Relaxed structures: P-4m2 Si3Ge(210) [diamond structure (310)] on P42/mnm MgH2(101)

1 cell of Si3Ge(210) on 2 of MgH2(101), with [001] along [10-1]; the film is strained by +3.3% and −2.2% in the plane and −0.1% along its normal. The learned potential PET-MAD placed the film on the substrate, for up to three pairs of terminations. DFT then relaxed up to 6 Å on each side of the interface, with the rest of the substrate held and the rest of the film rigid, and the same atoms of each slab alone.

The interface (Ge13H70Mg32Si39), relaxed in r2SCAN+rVV10:
154
Lattice="0 5.3745 0 -8.9351 0 0 0 0 57.6" pbc="T T F"
H -8.09 2.51 7.15
H -3.623 2.51 7.15
H -7.548 5.19 7.152
H -3.08 5.19 7.152
Mg -8.755 0.994 7.968
Mg -4.287 0.994 7.968
Mg -6.877 3.679 7.969
Mg -2.409 3.679 7.969
H -5.858 2.025 8.619
H -1.39 2.025 8.619
H -5.312 4.713 8.619
H -0.844 4.713 8.619
H -8.069 0.812 9.727
H -3.602 0.812 9.727
H -7.561 3.503 9.729
H -3.094 3.503 9.729
Mg -6.668 1.924 10.408
Mg -2.201 1.924 10.408
Mg -4.5 4.611 10.408
Mg -0.032 4.611 10.408
H -5.849 0.348 11.163
H -1.381 0.348 11.163
H -5.326 3.038 11.168
H -0.858 3.038 11.168
H -8.087 4.51 12.148
H -3.619 4.51 12.148
H -7.546 1.826 12.151
H -3.078 1.826 12.151
Mg -6.701 0.242 12.892
Mg -2.234 0.242 12.892
Mg -4.468 2.93 12.892
Mg 0 2.93 12.892
H -5.34 1.375 13.649
H -0.872 1.375 13.649
H -5.829 4.062 13.649
H -1.362 4.062 13.649
H -7.573 0.137 14.618
H -3.106 0.137 14.618
H -8.063 2.824 14.618
H -3.596 2.824 14.618
Mg -4.468 1.269 15.375
Mg 0 1.269 15.375
Mg -6.701 3.956 15.375
Mg -2.234 3.956 15.375
H -5.829 2.401 16.132
H -1.362 2.401 16.132
H -5.34 5.088 16.132
H -0.872 5.088 16.132
H -8.063 1.163 17.102
H -3.596 1.163 17.102
H -7.573 3.851 17.102
H -3.106 3.851 17.102
Mg -6.701 2.295 17.858
Mg -2.234 2.295 17.858
Mg -4.468 4.983 17.858
Mg 0 4.983 17.858
H -5.829 0.74 18.616
H -1.362 0.74 18.616
H -5.34 3.427 18.616
H -0.872 3.427 18.616
H -7.573 2.19 19.585
H -3.106 2.19 19.585
H -8.063 4.877 19.585
H -3.596 4.877 19.585
Mg -6.701 0.634 20.342
Mg -2.234 0.634 20.342
Mg -4.468 3.322 20.342
Mg 0 3.322 20.342
H -5.342 1.765 21.07
H -0.89 1.771 21.088
H -5.836 4.445 21.108
H -1.369 4.437 21.105
H -7.568 0.546 22.055
H -3.097 0.492 22.058
H -8.101 3.218 22.12
H -3.587 3.214 22.122
Mg -4.487 1.596 22.748
Mg -0.085 1.593 22.807
Mg -6.743 4.375 22.834
Mg -2.184 4.338 22.9
H -5.295 0.026 23.559
H -0.836 0.063 23.585
H -5.807 2.819 23.558
H -1.366 2.773 23.7
H -3.607 1.473 24.389
H -8.016 1.599 24.381
H -7.598 4.284 24.788
H -3.05 4.182 24.904
Mg -6.7 2.568 25.182
Mg -2.327 2.357 25.34
Mg -4.431 0.1 25.38
Mg -8.503 0.374 25.681
H -6.031 0.925 25.804
H -1.208 1.057 25.928
H -5.313 3.758 26.076
Si -5.459 3.378 27.595
H -0.844 4.804 27.58
Si -3.731 1.725 27.708
Ge -7.707 2.38 27.713
Si -0.379 3.885 28.704
Si -4.965 5.359 28.779
Ge -2.317 2.64 29.465
Si -6.821 1.187 29.58
Si -3.995 4.046 30.473
Si -8.574 5.28 30.461
Si -1.413 1.27 31.246
Ge -5.828 2.631 31.247
Si -7.613 3.978 32.164
Si -3.156 5.36 32.2
Si -4.969 1.25 33.019
Ge -0.475 2.642 33.007
Si -2.252 4.005 33.882
Si -6.746 5.33 33.894
Si -8.543 1.25 34.746
Ge -4.049 2.642 34.734
Si -5.826 4.005 35.61
Si -1.385 5.33 35.621
Si -3.182 1.25 36.474
Ge -7.623 2.642 36.462
Si -0.465 4.005 37.337
Si -4.959 5.33 37.349
Si -6.756 1.25 38.201
Ge -2.262 2.642 38.189
Si -4.039 4.005 39.065
Si -8.533 5.33 39.076
Si -1.395 1.25 39.929
Ge -5.836 2.642 39.917
Si -7.613 4.005 40.792
Si -3.172 5.33 40.804
Ge -0.475 2.642 41.644
Si -4.969 1.25 41.656
Si -2.252 4.005 42.52
Si -6.746 5.33 42.531
Si -8.543 1.25 43.384
Ge -4.049 2.642 43.372
Si -1.379 5.323 44.242
Si -5.833 4.001 44.251
Si -3.159 1.243 45.104
Ge -7.615 2.634 45.115
Si -0.48 3.99 45.95
Si -4.932 5.32 45.988
Ge -2.261 2.632 46.826
Si -6.705 1.253 46.851
Si -8.536 5.366 47.626
Si -4.018 3.991 47.714
Si -1.329 1.262 48.535
Ge -5.693 2.535 48.587
H -8.101 4.48 48.738
H -6.706 3.307 49.417
Si -2.839 5.08 49.435
H -5.05 1.557 49.559
H -0.776 2.131 49.614
H -2.026 4.023 50.098
H -3.701 0.29 50.492

The strained slab of P-4m2 Si3Ge(210) [diamond structure (310)] alone (Ge13H6Si39), relaxed in r2SCAN+rVV10:
58
Lattice="0 5.3745 0 -8.9351 0 0 0 0 38.4" pbc="T T F"
Ge -7.792 2.21 7.694
Si -3.819 1.668 7.898
Si -5.576 3.149 8.108
Si -5.03 5.29 8.951
Si -0.227 3.553 9.149
Ge -2.391 2.613 9.647
Si -6.874 1.151 9.766
Si -4.054 4.023 10.699
Si -8.627 5.24 10.699
Si -1.47 1.231 11.48
Ge -5.868 2.576 11.466
Si -7.642 3.928 12.404
Si -3.209 5.322 12.439
Ge -0.517 2.604 13.243
Si -5.011 1.212 13.255
Si -2.294 3.967 14.118
Si -6.787 5.292 14.13
Si -8.585 1.212 14.982
Ge -4.091 2.604 14.97
Si -5.868 3.967 15.845
Si -1.426 5.292 15.857
Si -3.224 1.212 16.709
Ge -7.665 2.604 16.698
Si -0.507 3.967 17.573
Si -5 5.292 17.584
Si -6.798 1.212 18.437
Ge -2.304 2.604 18.425
Si -4.081 3.967 19.3
Si -8.574 5.292 19.312
Si -1.437 1.212 20.164
Ge -5.878 2.604 20.152
Si -7.655 3.967 21.028
Si -3.213 5.292 21.04
Si -5.011 1.212 21.892
Ge -0.517 2.604 21.88
Si -2.294 3.967 22.755
Si -6.787 5.292 22.767
Si -8.585 1.212 23.619
Ge -4.091 2.604 23.608
Si -5.875 3.963 24.487
Si -1.42 5.285 24.478
Si -3.201 1.205 25.34
Ge -7.656 2.595 25.351
Si -0.521 3.951 26.185
Si -4.974 5.282 26.224
Si -6.746 1.215 27.087
Ge -2.303 2.593 27.061
Si -4.059 3.953 27.95
Si -8.577 5.328 27.862
Si -1.371 1.224 28.771
Ge -5.734 2.497 28.823
H -8.142 4.442 28.974
H -6.747 3.268 29.653
Si -2.88 5.041 29.671
H -5.091 1.519 29.794
H -0.818 2.092 29.85
H -2.067 3.985 30.334
H -3.743 0.252 30.728
